Relaxed point defects in CaMg3O4 (R-3m)

Each is one defect in a periodic cell, named by the atoms that it adds and removes. Nearby atoms may have rearranged, and its site needn't be the most stable one. Unless it was free, the lattice is the bulk crystal's, which may come from another functional.

One interstitial Cu atom (Ca12CuMg36O48, charge +1), relaxed in r2SCAN:
97
Lattice="-9.2347 -5.3316 0 -9.2347 5.3316 0 3.0782 -3.5544 -10.1039" pbc="T T T"
O -10.772 -4.38 -8.702
O -3.13 -1.806 -8.696
O 0.046 -1.802 -8.688
O -6.162 -7.09 -8.631
O -1.54 -4.515 -8.639
O -7.629 -4.407 -8.64
O -4.598 -4.447 -8.631
O -12.326 -1.79 -8.631
O -9.222 -1.791 -8.632
O -6.153 -1.759 -8.632
O -7.715 0.885 -8.633
O -4.686 0.928 -8.641
Cu -1.553 -0.872 -7.925
Mg -3.098 -5.395 -7.452
Mg -6.087 -5.316 -7.452
Mg -10.773 -2.662 -7.457
Mg -4.622 -2.667 -7.456
Mg 1.544 -2.67 -7.454
Mg -13.9 -2.612 -7.454
Mg -7.65 -2.616 -7.454
Mg -9.216 -0.066 -7.454
Mg -6.23 0.014 -7.453
Mg -8.897 -5.147 -7.349
Mg -1.536 -3.043 -7.348
Mg -3.427 0.197 -7.344
O -6.144 -3.544 -6.251
O -13.851 -0.888 -6.25
O -10.773 -0.904 -6.251
O -7.699 -0.891 -6.252
O -6.17 1.783 -6.251
O -7.652 -6.21 -6.236
O -3.087 -3.591 -6.239
O -12.344 -3.526 -6.238
O -9.202 -3.53 -6.239
O -4.662 -0.877 -6.236
O -9.226 1.733 -6.237
O -1.531 -0.901 -6.03
Mg -4.612 -4.437 -5.053
Mg -12.314 -1.779 -5.051
Mg -7.709 0.88 -5.052
Mg -10.765 -4.44 -5.028
Mg -7.651 -4.416 -4.992
Mg -15.394 -1.77 -5.049
Mg -9.23 -1.783 -5.047
Mg -6.159 -1.771 -5.046
Mg -3.084 -1.783 -5.02
Mg 0.01 -1.786 -5.018
Mg -10.775 0.839 -4.992
Mg -4.665 0.911 -4.992
O -6.146 -5.318 -3.86
O -13.863 -2.66 -3.857
O -10.767 -2.674 -3.868
O -7.686 -2.659 -3.854
O -4.614 -2.664 -3.861
O -12.313 -0.006 -3.861
O -9.235 -0.014 -3.853
O -6.175 0.002 -3.859
O -7.706 2.664 -3.866
O -9.214 -5.319 -3.839
O -1.539 -2.693 -3.838
O -3.095 0.007 -3.848
Mg -12.292 -3.568 -2.692
Mg -9.229 -3.552 -2.656
Mg -6.148 -3.546 -2.654
Mg -16.942 -0.878 -2.662
Mg -13.852 -0.861 -2.699
Mg -10.762 -0.896 -2.661
Mg -7.696 -0.893 -2.662
Mg -4.619 -0.899 -2.661
Mg -1.542 -0.893 -2.661
Mg -12.308 1.775 -2.656
Mg -9.241 1.777 -2.655
Mg -6.195 1.771 -2.689
O -10.788 -4.435 -1.483
O -7.702 -4.436 -1.477
O -15.42 -1.761 -1.52
O -12.289 -1.767 -1.521
O -9.227 -1.772 -1.481
O -6.152 -1.787 -1.481
O -3.084 -1.788 -1.478
O -13.85 0.876 -1.485
O -10.762 0.885 -1.477
O -7.688 0.897 -1.484
O -4.625 0.864 -1.516
O -9.244 3.563 -1.479
Ca -13.855 -2.664 -0.255
Ca -9.264 -5.314 -0.018
Ca -10.761 -2.652 -0.02
Ca -7.695 -2.665 -0.013
Ca -15.412 0.007 -0.023
Ca -12.292 0.006 -0.024
Ca -9.207 0.015 -0.015
Ca -6.152 -0.019 -0.022
Ca -3.087 -0.018 -0.022
Ca -13.851 2.634 -0.014
Ca -10.776 2.665 -0.015
Ca -7.712 2.682 -0.022

One interstitial Cu atom (Ca12CuMg36O48, charge +3), loosely relaxed in r2SCAN:
97
Lattice="-9.2347 -5.3316 0 -9.2347 5.3316 0 3.0782 -3.5544 -10.1039" pbc="T T T"
Ca -6.149 -3.553 -10.093
Ca -4.604 -0.883 -10.096
O -10.743 -4.443 -8.658
O -12.287 -1.817 -8.666
O -9.239 -1.771 -8.66
O -7.706 0.916 -8.668
O -6.138 -7.145 -8.644
O -7.686 -4.46 -8.649
O -4.587 -4.481 -8.645
O -1.531 -4.442 -8.638
O -6.152 -1.756 -8.632
O -3.086 -1.769 -8.574
O -0.003 -1.766 -8.636
O -4.597 0.829 -8.579
Mg -3.017 -5.403 -7.556
Mg -4.613 -2.733 -7.557
Mg -6.152 -5.42 -7.514
Mg -9.207 -5.338 -7.487
Mg -13.825 -2.742 -7.487
Mg -10.745 -2.678 -7.502
Mg -1.525 -2.669 -7.452
Mg 1.517 -2.661 -7.503
Mg -7.757 -2.633 -7.525
Mg -9.266 0.023 -7.491
Mg -6.262 0.032 -7.546
Mg -2.942 0.038 -7.525
O -6.297 -3.637 -6.491
O -7.663 -6.244 -6.254
O -9.249 -3.554 -6.276
O -13.812 -1.053 -6.328
O -10.8 -0.92 -6.257
O -7.812 -0.8 -6.337
O -6.145 1.691 -6.252
O -9.243 1.815 -6.258
O -12.317 -3.651 -6.249
O -3.089 -3.656 -6.204
O -1.562 -0.9 -6.245
O -4.855 -1.429 -5.948
Mg -4.136 -4.98 -5.151
Mg -15.371 -1.866 -5.162
Mg -10.753 -4.475 -5.061
Mg -7.767 -4.435 -5.14
Cu -5.372 -3.111 -5.064
Mg -12.2 -1.957 -5.066
Mg -9.299 -1.772 -5.087
Mg 0.013 -1.744 -5.064
Mg -7.772 1.07 -5.057
Mg -2.975 -1.785 -4.985
Mg -6.6 -1.238 -4.979
Mg -10.674 0.885 -5.039
Mg -4.603 0.98 -4.967
O -5.883 -4.798 -4.177
O -9.179 -5.318 -3.879
O -10.729 -2.703 -3.867
O -13.831 -2.581 -3.876
O -7.645 -2.562 -3.925
O -9.174 0.032 -3.868
O -3.078 0.026 -3.871
O -7.656 2.764 -3.878
O -1.491 -2.665 -3.848
O -12.161 -0.088 -3.79
O -6.159 0.163 -3.801
O -4.446 -2.589 -3.635
Mg -9.212 -3.548 -2.675
Mg -12.257 -3.555 -2.623
Mg -6.128 -3.487 -2.568
Mg -17.035 -0.928 -2.6
Mg -13.711 -0.923 -2.581
Mg -10.708 -0.911 -2.633
Mg -1.532 -0.881 -2.639
Mg -7.721 -0.815 -2.57
Mg -4.588 -0.801 -2.611
Mg -12.218 1.745 -2.599
Mg -9.227 1.792 -2.623
Mg -6.151 1.85 -2.64
O -7.654 -4.452 -1.553
O -10.734 -4.451 -1.491
O -12.269 -1.804 -1.456
O -9.206 -1.777 -1.487
O -3.053 -1.759 -1.476
O -15.379 -1.721 -1.548
O -6.153 -1.738 -1.481
O -13.825 0.864 -1.495
O -10.735 0.884 -1.468
O -7.687 0.93 -1.456
O -4.6 0.927 -1.483
O -9.233 3.555 -1.465
Ca -13.839 -2.666 -0.01
Ca -10.751 -2.682 -0.01
Ca -7.68 -2.684 -0.018
Ca -4.595 -2.667 -0.034
Ca -18.446 0.001 -0.013
Ca -15.373 -0.007 -0.028
Ca -12.282 -0.007 -0.009
Ca -6.135 0.018 -0.007
Ca -3.067 0.023 -0.013
Ca -10.768 2.669 -0.014

One interstitial Cu atom (Ca12CuMg36O48, charge -1), relaxed in r2SCAN:
97
Lattice="-9.2347 -5.3316 0 -9.2347 5.3316 0 3.0782 -3.5544 -10.1039" pbc="T T T"
Cu -4.619 -2.697 -8.77
O -6.153 -7.131 -8.627
O -4.618 -4.631 -8.613
O -10.759 -4.446 -8.631
O -7.695 -4.443 -8.593
O -1.542 -4.447 -8.597
O -12.317 -1.802 -8.634
O -9.247 -1.771 -8.631
O 0.012 -1.774 -8.626
O -6.302 -1.702 -8.624
O -2.935 -1.708 -8.619
O -7.709 0.888 -8.631
O -4.615 0.876 -8.602
Mg -6.164 -5.355 -7.468
Mg -3.071 -5.359 -7.47
Mg -9.233 -5.331 -7.468
Mg -13.852 -2.673 -7.469
Mg -10.775 -2.669 -7.487
Mg -7.719 -2.662 -7.468
Mg -1.516 -2.668 -7.467
Mg 1.538 -2.669 -7.482
Mg -9.237 -0.001 -7.47
Mg -6.17 0.013 -7.471
Mg -3.063 0.012 -7.472
Mg -4.613 -2.664 -6.654
O -7.692 -6.222 -6.259
O -12.306 -3.557 -6.258
O -9.242 -3.548 -6.257
O -10.783 -0.9 -6.26
O -9.23 1.781 -6.257
O -6.163 1.776 -6.259
O -6.208 -3.583 -6.164
O -3.023 -3.59 -6.166
O -13.854 -0.904 -6.227
O -7.708 -0.883 -6.231
O -1.524 -0.879 -6.229
O -4.609 -0.825 -6.17
Mg -7.718 -4.45 -5.059
Mg -10.761 -4.421 -5.069
Mg -15.401 -1.793 -5.073
Mg -12.308 -1.802 -5.072
Mg -9.265 -1.777 -5.073
Mg 0.025 -1.768 -5.072
Mg -10.757 0.874 -5.059
Mg -7.709 0.909 -5.072
Mg -4.614 0.912 -5.06
Mg -6.281 -1.709 -4.951
Mg -2.948 -1.701 -4.952
Mg -4.618 -4.587 -4.948
O -9.228 -5.317 -3.879
O -6.163 -5.348 -3.859
O -13.848 -2.668 -3.892
O -10.781 -2.666 -3.882
O -7.724 -2.663 -3.873
O -4.611 -2.664 -3.934
O -1.516 -2.65 -3.873
O -12.314 -0.028 -3.86
O -9.26 -0.004 -3.898
O -6.159 0.013 -3.879
O -3.052 0.018 -3.86
O -7.695 2.69 -3.901
Mg -9.236 -3.554 -2.668
Mg -6.171 -3.568 -2.663
Mg -12.301 -3.546 -2.669
Mg -16.927 -0.877 -2.675
Mg -10.791 -0.894 -2.676
Mg -7.728 -0.875 -2.676
Mg -4.608 -0.877 -2.673
Mg -12.312 1.784 -2.667
Mg -9.243 1.793 -2.697
Mg -6.155 1.784 -2.697
Mg -13.842 -0.915 -2.647
Mg -1.519 -0.861 -2.646
O -7.706 0.902 -1.656
O -6.176 -1.81 -1.565
O -10.805 0.934 -1.551
O -4.589 0.931 -1.551
O -7.696 -4.451 -1.513
O -10.768 -4.434 -1.508
O -15.351 -1.769 -1.539
O -12.307 -1.772 -1.511
O -9.225 -1.804 -1.546
O -3.089 -1.764 -1.531
O -13.854 0.897 -1.529
O -9.268 3.577 -1.539
Ca -9.333 -0.042 -0.141
Ca -6.068 -0.049 -0.148
Ca -7.694 2.738 -0.142
Ca -13.829 -2.659 -0.027
Ca -10.765 -2.659 -0.008
Ca -7.698 -2.694 -0.038
Ca -4.626 -2.659 -0.018
Ca -15.385 -0.011 -0.015
Ca -12.307 0.009 -0.016
Ca -3.088 0.004 -0.015
Ca -10.801 2.683 -0.035
Ca -9.235 5.326 -0.006

One interstitial Cu atom (Ca12CuMg36O48, atomic moments summing to 0.6 μB), loosely relaxed in r2SCAN:
97
Lattice="-9.2347 -5.3316 0 -9.2347 5.3316 0 3.0782 -3.5544 -10.1039" pbc="T T T"
O -4.618 -4.605 -8.671
O -12.312 -1.797 -8.651
O -6.292 -1.699 -8.672
O -2.946 -1.71 -8.664
O -6.154 -7.127 -8.64
O -10.757 -4.438 -8.645
O -7.69 -4.435 -8.624
O -1.549 -4.442 -8.633
Cu -4.622 -2.677 -8.553
O -9.253 -1.767 -8.648
O 0.017 -1.774 -8.64
O -7.711 0.896 -8.646
O -4.614 0.875 -8.63
Mg -3.066 -5.351 -7.478
Mg -9.23 -5.328 -7.473
Mg -6.169 -5.348 -7.474
Mg -13.85 -2.671 -7.476
Mg -10.775 -2.666 -7.481
Mg -7.718 -2.667 -7.475
Mg -1.518 -2.674 -7.473
Mg 1.538 -2.667 -7.476
Mg -9.239 0.003 -7.477
Mg -6.165 0.018 -7.474
Mg -3.07 0.018 -7.476
Mg -4.612 -2.665 -6.427
O -7.699 -6.227 -6.262
O -9.246 -3.551 -6.263
O -12.307 -3.547 -6.264
O -10.773 -0.9 -6.265
O -9.226 1.778 -6.261
O -6.162 1.785 -6.263
O -6.238 -3.6 -6.184
O -2.993 -3.606 -6.186
O -13.853 -0.902 -6.248
O -7.709 -0.883 -6.247
O -1.525 -0.879 -6.248
O -4.613 -0.791 -6.185
Mg -7.724 -4.456 -5.068
Mg -10.759 -4.411 -5.077
Mg -15.409 -1.801 -5.078
Mg -12.298 -1.806 -5.079
Mg -9.273 -1.782 -5.077
Mg 0.032 -1.773 -5.077
Mg -10.75 0.87 -5.068
Mg -7.711 0.918 -5.08
Mg -4.614 0.922 -5.067
Mg -4.618 -4.66 -4.937
Mg -6.343 -1.676 -4.94
Mg -2.887 -1.664 -4.939
O -4.61 -2.667 -4.033
O -6.163 -5.36 -3.855
O -9.229 -5.319 -3.882
O -13.848 -2.669 -3.889
O -10.779 -2.668 -3.879
O -7.732 -2.662 -3.862
O -1.51 -2.649 -3.862
O -12.312 -0.036 -3.855
O -9.253 -0.001 -3.895
O -6.174 0.018 -3.869
O -3.045 0.025 -3.855
O -7.696 2.679 -3.89
Mg -12.299 -3.551 -2.671
Mg -9.241 -3.553 -2.671
Mg -6.177 -3.575 -2.677
Mg -16.928 -0.883 -2.683
Mg -10.789 -0.899 -2.682
Mg -7.741 -0.874 -2.67
Mg -4.61 -0.868 -2.69
Mg -12.303 1.771 -2.679
Mg -9.242 1.792 -2.698
Mg -6.156 1.782 -2.7
Mg -13.845 -0.93 -2.641
Mg -1.503 -0.855 -2.641
O -6.161 -1.805 -1.569
O -7.709 0.896 -1.602
O -7.695 -4.463 -1.513
O -10.766 -4.437 -1.489
O -15.365 -1.779 -1.525
O -12.299 -1.775 -1.502
O -9.235 -1.794 -1.527
O -3.102 -1.768 -1.546
O -13.854 0.898 -1.531
O -10.796 0.914 -1.538
O -4.599 0.912 -1.538
O -9.252 3.572 -1.523
Ca -9.282 -0.014 -0.112
Ca -6.124 -0.024 -0.126
Ca -7.694 2.696 -0.114
Ca -13.822 -2.659 -0.031
Ca -10.759 -2.657 -0.004
Ca -7.697 -2.7 -0.048
Ca -4.629 -2.657 -0.026
Ca -15.384 -0.016 -0.016
Ca -12.304 0.013 -0.017
Ca -3.094 0.004 -0.016
Ca -10.812 2.686 -0.046
Ca -9.231 5.323 -0.002

One interstitial Cu atom (Ca12CuMg36O48, charge +2, atomic moments summing to 0.9 μB), loosely relaxed in r2SCAN:
97
Lattice="-9.2347 -5.3316 0 -9.2347 5.3316 0 3.0782 -3.5544 -10.1039" pbc="T T T"
O -10.776 -4.397 -8.826
O -7.581 -4.395 -8.674
O -4.732 0.943 -8.678
O -6.178 -7.08 -8.633
O -1.539 -4.46 -8.625
O -4.57 -4.418 -8.63
O -12.322 -1.795 -8.636
O -9.227 -1.797 -8.635
O -6.136 -1.748 -8.63
O -3.046 -1.672 -8.57
O -0.031 -1.672 -8.571
O -7.743 0.915 -8.634
Cu -1.545 -0.556 -7.79
Mg -6.014 -5.321 -7.454
Mg -10.774 -2.665 -7.469
Mg -13.899 -2.61 -7.47
Mg -7.65 -2.614 -7.469
Mg -6.303 0.011 -7.456
Mg -3.072 -5.377 -7.445
Mg -8.691 -5.194 -7.363
Mg -4.643 -2.68 -7.417
Mg 1.563 -2.683 -7.419
Mg -9.243 -0.046 -7.447
Mg -3.626 0.148 -7.363
Mg -1.539 -2.934 -7.342
O -12.329 -3.604 -6.283
O -9.216 -3.607 -6.285
O -6.156 -3.571 -6.252
O -13.828 -0.906 -6.254
O -10.774 -0.922 -6.258
O -7.723 -0.907 -6.257
O -6.157 1.757 -6.252
O -7.599 -6.25 -6.207
O -3.093 -3.595 -6.235
O -4.714 -0.915 -6.207
O -9.224 1.732 -6.235
O -1.538 -1.094 -6.081
Mg -12.307 -1.791 -5.059
Mg -9.235 -1.792 -5.056
Mg -10.767 -4.461 -5.041
Mg -4.607 -4.456 -5.038
Mg -7.637 -4.436 -4.975
Mg -15.37 -1.789 -5.039
Mg -6.182 -1.787 -5.034
Mg -3.118 -1.835 -4.994
Mg 0.035 -1.839 -4.996
Mg -10.775 0.839 -4.999
Mg -7.714 0.862 -5.038
Mg -4.678 0.888 -4.975
O -9.231 -5.345 -3.873
O -6.141 -5.331 -3.851
O -13.851 -2.677 -3.866
O -10.767 -2.692 -3.892
O -7.695 -2.672 -3.863
O -12.308 -0.016 -3.861
O -9.234 -0.021 -3.853
O -3.085 -0.017 -3.877
O -7.698 2.647 -3.858
O -4.624 -2.676 -3.846
O -1.543 -2.701 -3.828
O -6.179 -0.009 -3.848
Mg -12.29 -3.572 -2.706
Mg -9.236 -3.552 -2.671
Mg -6.146 -3.545 -2.655
Mg -16.941 -0.888 -2.671
Mg -13.845 -0.864 -2.7
Mg -10.758 -0.897 -2.677
Mg -7.697 -0.894 -2.66
Mg -1.547 -0.902 -2.666
Mg -12.307 1.772 -2.652
Mg -9.241 1.77 -2.652
Mg -6.194 1.765 -2.688
Mg -4.626 -0.903 -2.649
O -10.804 -4.427 -1.489
O -7.718 -4.427 -1.501
O -15.413 -1.767 -1.521
O -12.289 -1.771 -1.528
O -9.234 -1.772 -1.485
O -6.157 -1.767 -1.462
O -3.083 -1.765 -1.463
O -13.848 0.889 -1.484
O -10.751 0.895 -1.486
O -7.673 0.906 -1.47
O -4.621 0.872 -1.511
O -9.238 3.566 -1.48
Ca -13.85 -2.655 -0.254
Ca -15.436 0.026 -0.068
Ca -12.268 0.022 -0.063
Ca -9.278 -5.301 -0.04
Ca -7.696 -2.654 -0.017
Ca -10.762 -2.64 -0.038
Ca -9.194 0.026 -0.031
Ca -6.142 0.011 -0.004
Ca -3.095 0.012 -0.008
Ca -13.85 2.655 -0.005
Ca -10.776 2.677 -0.016
Ca -7.709 2.696 -0.032
